Relaxed crystal structures

AgIn2SbTe2 (I-4m2), relaxed in r2SCAN+rVV10:
{"group": "I-4m2", "cell": {"a": 4.567, "c": 19.546}, "sites": [["Ag", "2a", 0, 0, 0], ["In", "4e", 0, 0, 0.3339], ["Sb", "2c", 0, 0.5, 0.25], ["Te", "4f", 0, 0.5, 0.5802]]}

AgIn2SbTe2 (Cm), relaxed in r2SCAN+rVV10:
{"group": "Cm", "cell": {"a": 15.211, "b": 4.594, "c": 6.477, "beta": 115.4}, "sites": [["Ag", "2a", 0, 0, 0], ["In", "2a", 0.3334, 0, 0.3354], ["In", "2a", 0.6711, 0, 0.7033], ["Te", "2a", 0.4995, 0, 0.7631], ["Sb", "2a", 0.8436, 0, 0.1006], ["Te", "2a", 0.1641, 0, 0.4257]]}
